Relaxed structures: I-42d ZnSnAs2(110) on Fm-3m Cs2ZrCl6(110)

3 cells of ZnSnAs2(110) on 2 of Cs2ZrCl6(110), with [1-11] along [1-10]; the film is strained by +1.8% and +1.8% in the plane and −0.9% along its normal. The learned potential PET-MAD placed the film on the substrate, for up to three pairs of terminations. DFT then relaxed up to 6 Å on each side of the interface, with the rest of the substrate held and the rest of the film rigid, and the same atoms of each slab alone.

The interface (66 As, 60 Cl, 20 Cs, 33 Sn, 33 Zn and 10 Zr atoms), relaxed in r2SCAN+rVV10:
222
Lattice="7.2954 0 0 0 20.6346 0 0 0 56" pbc="T T F"
Cl 5.493 0.005 7.292
Cl 1.792 10.313 7.288
Cl 5.493 10.322 7.292
Cl 1.792 20.631 7.288
Zr 7.294 0.001 8.937
Zr 7.294 10.318 8.937
Cl -0.001 2.478 9.016
Cl 7.291 7.84 9.015
Cl -0.001 12.795 9.016
Cl 7.291 18.157 9.015
Cs 3.649 2.443 9.121
Cs 3.65 7.871 9.108
Cs 3.649 12.761 9.121
Cs 3.65 18.189 9.108
Cl 1.71 -0.001 10.769
Cl 1.71 10.316 10.769
Cl 5.577 10.315 10.769
Cl 5.577 20.632 10.769
Cl 1.916 5.163 10.909
Cl 5.38 5.152 10.911
Cl 1.916 15.48 10.909
Cl 5.38 15.469 10.911
Cs 0.002 2.556 12.659
Cl 3.641 2.687 12.7
Zr 3.648 5.16 12.687
Cl 3.649 7.633 12.697
Cs 0.004 7.764 12.659
Cs 0.002 12.873 12.659
Cl 3.641 13.004 12.7
Zr 3.648 15.477 12.687
Cl 3.649 17.951 12.697
Cs 0.004 18.081 12.659
Cl 1.898 5.159 14.43
Cl 5.397 5.159 14.43
Cl 1.898 15.476 14.43
Cl 5.397 15.476 14.43
Cl 1.75 0 14.578
Cl 5.546 0 14.578
Cl 1.75 10.317 14.578
Cl 5.546 10.317 14.578
Zr 0 0 16.328
Cl 0 2.475 16.328
Cs 3.648 2.579 16.328
Cs 3.648 7.738 16.328
Cl 0 7.843 16.328
Zr 0 10.317 16.328
Cl 0 12.792 16.328
Cs 3.648 12.897 16.328
Cs 3.648 18.055 16.328
Cl 0 18.16 16.328
Cl 1.75 0 18.078
Cl 5.546 0 18.078
Cl 1.75 10.317 18.078
Cl 5.546 10.317 18.078
Cl 1.898 5.159 18.226
Cl 5.397 5.159 18.226
Cl 1.898 15.476 18.226
Cl 5.397 15.476 18.226
Cs 0.002 2.575 19.992
Cl 3.644 2.695 19.989
Zr 3.647 5.164 19.976
Cl 3.647 7.638 19.976
Cs 0.007 7.766 20.003
Cs 0.008 12.894 19.975
Cl 3.648 13.01 19.983
Zr 3.647 15.478 19.969
Cl 3.643 17.953 19.957
Cs 7.294 18.074 19.976
Cl 1.901 5.174 21.747
Cl 1.893 15.489 21.729
Cl 5.373 15.494 21.748
Cl 5.597 0.006 21.755
Cl 5.374 5.174 21.76
Cl 5.616 10.352 21.78
Cl 1.75 0.007 21.884
Cl 1.781 10.362 21.914
Cs 3.573 18.112 23.526
Cs 3.592 2.523 23.64
Cl 7.259 2.468 23.635
Cs 3.604 7.848 23.597
Cs 3.604 12.926 23.632
Cl 7.277 12.864 23.585
Cl 7.258 18.143 23.587
Zr 7.256 20.622 23.632
Cl 7.288 7.908 23.653
Zr 7.278 10.387 23.651
Cl 5.349 10.416 25.15
Cl 5.318 20.596 25.118
Cl 1.672 10.441 25.434
Cl 1.661 20.598 25.395
As 4.011 1.924 27.831
As 1.606 5.141 27.843
As 6.448 8.702 27.797
As 1.58 15.61 27.75
As 4.03 12.05 27.863
As 6.493 18.901 27.878
Zn 1.847 2.753 28.517
Sn 6.651 6.294 28.53
Zn 4.309 9.643 28.483
Sn 1.75 13.173 28.473
Zn 6.75 16.515 28.509
Sn 4.218 20.093 28.455
Zn 0.213 9.371 29.942
Zn 2.643 16.269 29.91
As 0.171 1.785 29.979
Zn 5.068 2.508 29.975
Sn 2.736 6.037 30.04
As 2.618 8.679 29.954
As 5.051 15.558 29.964
Sn 5.146 12.926 30.061
As 2.74 18.774 30.14
Sn 0.299 19.78 30.073
As 5.159 4.994 30.194
As 0.278 11.88 30.164
As 3.954 1.634 32.006
As 6.393 8.527 31.995
As 1.535 15.407 31.978
Sn 1.481 2.588 32.112
Zn 6.37 6.032 32.131
Sn 3.911 9.466 32.108
Zn 1.494 12.906 32.115
Sn 6.348 16.347 32.113
Zn 3.93 19.771 32.116
As 1.434 5.234 32.194
As 3.853 12.109 32.208
As 6.289 18.986 32.218
Sn 5.137 2.588 34.147
As 5.058 5.241 34.056
Sn 0.273 9.467 34.147
As 0.195 12.119 34.056
Sn 2.705 16.345 34.147
As 2.627 18.997 34.056
As 0.307 1.624 34.243
Zn 2.691 6.015 34.153
As 2.739 8.502 34.243
Zn 5.123 12.893 34.153
As 5.171 15.38 34.243
Zn 0.26 19.771 34.153
As 1.52 5.063 36.106
As 3.952 11.942 36.106
As 6.384 18.82 36.106
Zn 1.477 2.575 36.197
Sn 6.352 6.032 36.2
Zn 3.908 9.453 36.197
Sn 1.488 12.91 36.2
Zn 6.34 16.331 36.197
Sn 3.92 19.788 36.2
As 3.843 1.804 36.294
As 6.275 8.682 36.294
As 1.412 15.56 36.294
As 0.195 1.802 38.155
Sn 2.705 6.028 38.246
As 2.627 8.68 38.155
Sn 5.137 12.906 38.246
As 5.058 15.558 38.155
Sn 0.273 19.784 38.246
Zn 5.123 2.576 38.252
As 5.171 5.063 38.342
Zn 0.26 9.454 38.252
As 0.307 11.941 38.342
Zn 2.691 16.332 38.252
As 2.739 18.819 38.342
As 3.952 1.624 40.205
As 6.384 8.502 40.205
As 1.52 15.381 40.205
Sn 1.488 2.593 40.299
Zn 6.34 6.014 40.296
Sn 3.92 9.471 40.299
Zn 1.477 12.892 40.296
Sn 6.352 16.349 40.299
Zn 3.908 19.77 40.296
As 1.412 5.243 40.393
As 3.843 12.121 40.393
As 6.275 18.999 40.393
Sn 5.137 2.588 42.344
As 5.058 5.241 42.254
Sn 0.273 9.467 42.344
As 0.195 12.119 42.254
Sn 2.705 16.345 42.344
As 2.627 18.997 42.254
As 0.307 1.624 42.44
Zn 2.691 6.015 42.35
As 2.739 8.502 42.44
Zn 5.123 12.893 42.35
As 5.171 15.38 42.44
Zn 0.26 19.771 42.35
As 1.542 5.071 44.289
As 3.974 11.949 44.289
As 6.406 18.827 44.289
Zn 1.491 2.582 44.373
Sn 6.363 6.018 44.392
Zn 3.923 9.46 44.373
Sn 1.499 12.897 44.392
Zn 6.354 16.338 44.373
Sn 3.931 19.775 44.392
As 3.86 1.793 44.504
As 6.292 8.672 44.504
As 1.428 15.55 44.504
As 0.157 1.794 46.33
As 2.589 8.672 46.33
As 5.021 15.55 46.33
As 5.178 5.038 46.53
Sn 2.728 6.033 46.456
As 0.314 11.916 46.53
Sn 5.159 12.911 46.456
As 2.746 18.794 46.53
Sn 0.296 19.789 46.456
Zn 5.067 2.535 46.56
Zn 0.204 9.413 46.56
Zn 2.635 16.291 46.56
Sn 1.867 2.736 48.038
Zn 6.636 6.294 48.019
Sn 4.299 9.614 48.038
Zn 1.773 13.172 48.019
Sn 6.731 16.493 48.038
Zn 4.205 20.05 48.019
As 4.107 1.748 48.702
As 1.538 5.26 48.664
As 6.539 8.627 48.702
As 3.97 12.139 48.664
As 1.675 15.505 48.702
As 6.402 19.017 48.664

The strained slab of I-42d ZnSnAs2(110) alone (66 As, 33 Sn and 33 Zn atoms), relaxed in r2SCAN+rVV10:
132
Lattice="7.2954 0 0 0 20.6346 0 0 0 34.56" pbc="T T F"
As 4.008 1.881 6.814
As 6.44 8.759 6.814
As 1.577 15.637 6.814
As 1.604 5.168 6.886
As 4.035 12.046 6.886
As 6.467 18.924 6.886
Zn 1.869 2.775 7.542
Sn 6.636 6.328 7.522
Zn 4.301 9.653 7.542
Sn 1.773 13.206 7.522
Zn 6.733 16.531 7.542
Sn 4.204 20.084 7.522
As 0.177 1.809 9
Zn 5.066 2.515 8.969
As 2.609 8.687 9
Zn 0.203 9.394 8.969
As 5.041 15.565 9
Zn 2.634 16.272 8.97
Sn 2.722 6.048 9.085
Sn 5.153 12.927 9.085
Sn 0.289 19.805 9.085
As 5.154 5.017 9.199
As 0.29 11.895 9.199
As 2.721 18.773 9.199
As 3.957 1.657 11.027
As 6.389 8.535 11.027
As 1.525 15.413 11.027
Sn 1.477 2.599 11.146
Sn 3.909 9.478 11.146
Sn 6.34 16.356 11.146
As 1.425 5.243 11.237
Zn 6.359 6.036 11.155
As 3.856 12.122 11.237
Zn 1.496 12.914 11.155
As 6.288 19 11.237
Zn 3.927 19.792 11.155
As 5.052 5.255 13.092
As 0.189 12.133 13.092
As 2.62 19.011 13.092
Sn 5.131 2.602 13.182
Zn 2.685 6.029 13.188
Sn 0.267 9.48 13.182
Zn 5.117 12.907 13.188
Sn 2.699 16.358 13.182
Zn 0.253 19.785 13.188
As 0.301 1.637 13.278
As 2.733 8.516 13.278
As 5.165 15.394 13.278
As 1.514 5.077 15.141
As 3.946 11.955 15.141
As 6.377 18.833 15.141
Zn 1.47 2.588 15.233
Sn 6.345 6.045 15.235
Zn 3.902 9.466 15.233
Sn 1.482 12.924 15.235
Zn 6.334 16.345 15.233
Sn 3.914 19.802 15.235
As 3.837 1.818 15.329
As 6.269 8.696 15.329
As 1.405 15.574 15.329
As 0.189 1.815 17.19
As 2.62 8.694 17.19
As 5.052 15.572 17.19
Zn 5.117 2.589 17.287
Sn 2.699 6.041 17.281
Zn 0.253 9.468 17.287
Sn 5.131 12.919 17.281
Zn 2.685 16.346 17.287
Sn 0.267 19.798 17.281
As 5.165 5.077 17.377
As 0.301 11.955 17.377
As 2.733 18.833 17.377
As 3.946 1.638 19.24
As 6.377 8.516 19.24
As 1.514 15.394 19.24
Sn 1.482 2.606 19.334
Zn 6.334 6.027 19.331
Sn 3.914 9.485 19.334
Zn 1.47 12.905 19.331
Sn 6.345 16.363 19.334
Zn 3.902 19.784 19.331
As 1.405 5.257 19.428
As 3.837 12.135 19.428
As 6.269 19.013 19.428
As 5.052 5.255 21.289
As 0.189 12.133 21.289
As 2.62 19.011 21.289
Sn 5.131 2.602 21.38
Zn 2.685 6.029 21.385
Sn 0.267 9.48 21.38
Zn 5.117 12.907 21.385
Sn 2.699 16.358 21.38
Zn 0.253 19.785 21.385
As 0.301 1.637 21.475
As 2.733 8.516 21.475
As 5.165 15.394 21.475
As 1.536 5.085 23.324
As 3.968 11.963 23.324
As 6.399 18.841 23.324
Zn 1.485 2.595 23.408
Sn 6.357 6.032 23.428
Zn 3.916 9.474 23.408
Sn 1.493 12.91 23.428
Zn 6.348 16.352 23.408
Sn 3.925 19.788 23.428
As 3.854 1.807 23.539
As 6.285 8.685 23.539
As 1.422 15.564 23.539
As 0.151 1.808 25.365
As 2.582 8.686 25.365
As 5.014 15.564 25.365
Sn 2.721 6.046 25.492
Sn 5.153 12.924 25.492
Sn 0.29 19.803 25.492
Zn 5.061 2.548 25.595
As 5.172 5.052 25.566
Zn 0.197 9.426 25.595
As 0.308 11.93 25.566
Zn 2.629 16.305 25.595
As 2.74 18.808 25.566
Sn 1.861 2.75 27.073
Zn 6.63 6.308 27.054
Sn 4.293 9.628 27.073
Zn 1.766 13.186 27.054
Sn 6.724 16.506 27.073
Zn 4.198 20.064 27.054
As 4.101 1.762 27.737
As 1.532 5.274 27.699
As 6.533 8.64 27.737
As 3.964 12.152 27.699
As 1.669 15.518 27.737
As 6.396 19.03 27.699
